Relaxed crystal structures

Sr2Ge2Bi (Cmmm), relaxed in r2SCAN+rVV10:
{"group": "Cmmm", "cell": {"a": 4.229, "b": 14.89, "c": 4.526}, "sites": [["Sr", "4i", 0, 0.1285, 0], ["Ge", "4j", 0, 0.2976, 0.5], ["Bi", "2c", 0.5, 0, 0.5]]}

SrZn2Ge2 (I4/mmm), relaxed in r2SCAN+rVV10:
{"group": "I4/mmm", "cell": {"a": 4.371, "c": 10.449}, "sites": [["Sr", "2a", 0, 0, 0], ["Zn", "4d", 0, 0.5, 0.25], ["Ge", "4e", 0, 0, 0.3795]]}

CaBe2Ge2 (I4/mmm), relaxed in r2SCAN+rVV10:
{"group": "I4/mmm", "cell": {"a": 3.988, "c": 9.977}, "sites": [["Ca", "2a", 0, 0, 0], ["Be", "4d", 0, 0.5, 0.25], ["Ge", "4e", 0, 0, 0.3737]]}

LiGa2Ge2 (P3m1), relaxed in r2SCAN+rVV10:
{"group": "P3m1", "cell": {"a": 4.075, "c": 6.713}, "sites": [["Li", "1a", 0, 0, 0.19], ["Ga", "1b", "1/3", "2/3", -0.0062], ["Ge", "1b", "1/3", "2/3", 0.3793], ["Ga", "1c", "2/3", "1/3", 0.5075], ["Ge", "1c", "2/3", "1/3", 0.8742]]}

Li2BaGe2 (I4/mmm), relaxed in r2SCAN+rVV10:
{"group": "I4/mmm", "cell": {"a": 4.717, "c": 10.215}, "sites": [["Ba", "2a", 0, 0, 0], ["Li", "4d", 0, 0.5, 0.25], ["Ge", "4e", 0, 0, 0.3834]]}

Ge2Sb2Te (R-3m), relaxed in r2SCAN+rVV10:
{"group": "R-3m", "cell": {"a": 4.168, "c": 25.16}, "sites": [["Te", "3a", 0, 0, 0], ["Ge", "6c", 0, 0, 0.4018], ["Sb", "6c", 0, 0, 0.2047]]}

NaGa2Ge2 (I4/mmm), relaxed in PBE:
{"group": "I4/mmm", "cell": {"a": 4.618, "c": 10.279}, "sites": [["Na", "2a", 0, 0, 0], ["Ga", "4d", 0, 0.5, 0.25], ["Ge", "4e", 0, 0, 0.3767]]}

KGa2Ge2 (I4/mmm), relaxed in r2SCAN+rVV10:
{"group": "I4/mmm", "cell": {"a": 4.649, "c": 10.072}, "sites": [["K", "2a", 0, 0, 0], ["Ga", "4d", 0, 0.5, 0.25], ["Ge", "4e", 0, 0, 0.374]]}

BaGa2Ge2 (I4/mmm), relaxed in PBE:
{"group": "I4/mmm", "cell": {"a": 4.521, "c": 11.811}, "sites": [["Ba", "2a", 0, 0, 0], ["Ga", "4d", 0, 0.5, 0.25], ["Ge", "4e", 0, 0, 0.3729]]}

BaGa2Ge2 (I4/mmm), relaxed in r2SCAN+rVV10:
{"group": "I4/mmm", "cell": {"a": 4.422, "c": 11.858}, "sites": [["Ba", "2a", 0, 0, 0], ["Ga", "4d", 0, 0.5, 0.25], ["Ge", "4e", 0, 0, 0.369]]}

SrGa2Ge2 (I4/mmm), relaxed in r2SCAN+rVV10:
{"group": "I4/mmm", "cell": {"a": 4.345, "c": 11.643}, "sites": [["Sr", "2a", 0, 0, 0], ["Ga", "4d", 0, 0.5, 0.25], ["Ge", "4e", 0, 0, 0.3765]]}

BaGa2Ge2 (I4/mmm), relaxed in PBE:
{"group": "I4/mmm", "cell": {"a": 4.801, "c": 10.199}, "sites": [["Ba", "2a", 0, 0, 0], ["Ge", "4d", 0, 0.5, 0.25], ["Ga", "4e", 0, 0, 0.3721]]}

RaGa2Ge2 (I4/mmm), relaxed in r2SCAN+rVV10:
{"group": "I4/mmm", "cell": {"a": 4.387, "c": 12.661}, "sites": [["Ra", "2a", 0, 0, 0], ["Ga", "4d", 0, 0.5, 0.25], ["Ge", "4e", 0, 0, 0.3629]]}

NaGa2Ge2 (P-3m1), relaxed in PBE:
{"group": "P-3m1", "cell": {"a": 4.063, "c": 8.072}, "sites": [["Na", "1a", 0, 0, 0], ["Ge", "2d", "1/3", "2/3", 0.2652], ["Ga", "2d", "1/3", "2/3", 0.6007]]}

Li2CaGe2 (R-3m), relaxed in r2SCAN+rVV10:
{"group": "R-3m", "cell": {"a": 4.311, "c": 18.567}, "sites": [["Ca", "3a", 0, 0, 0], ["Li", "6c", 0, 0, 0.1828], ["Ge", "6c", 0, 0, 0.4359]]}

Li2CaGe2 (I4/mmm), relaxed in r2SCAN+rVV10:
{"group": "I4/mmm", "cell": {"a": 4.144, "c": 11.554}, "sites": [["Ca", "2a", 0, 0, 0], ["Li", "4d", 0, 0.5, 0.25], ["Ge", "4e", 0, 0, 0.3975]]}

NaZn2Ge2 (I4/mmm), relaxed in PBE:
{"group": "I4/mmm", "cell": {"a": 4.258, "c": 10.873}, "sites": [["Na", "2a", 0, 0, 0], ["Zn", "4d", 0, 0.5, 0.25], ["Ge", "4e", 0, 0, 0.3855]]}

SrCd2Ge2 (I4/mmm), relaxed in r2SCAN+rVV10:
{"group": "I4/mmm", "cell": {"a": 4.506, "c": 11.589}, "sites": [["Sr", "2a", 0, 0, 0], ["Cd", "4d", 0, 0.5, 0.25], ["Ge", "4e", 0, 0, 0.3913]]}

CaCd2Ge2 (I4/mmm), relaxed in r2SCAN+rVV10:
{"group": "I4/mmm", "cell": {"a": 4.374, "c": 11.777}, "sites": [["Ca", "2a", 0, 0, 0], ["Cd", "4d", 0, 0.5, 0.25], ["Ge", "4e", 0, 0, 0.3948]]}
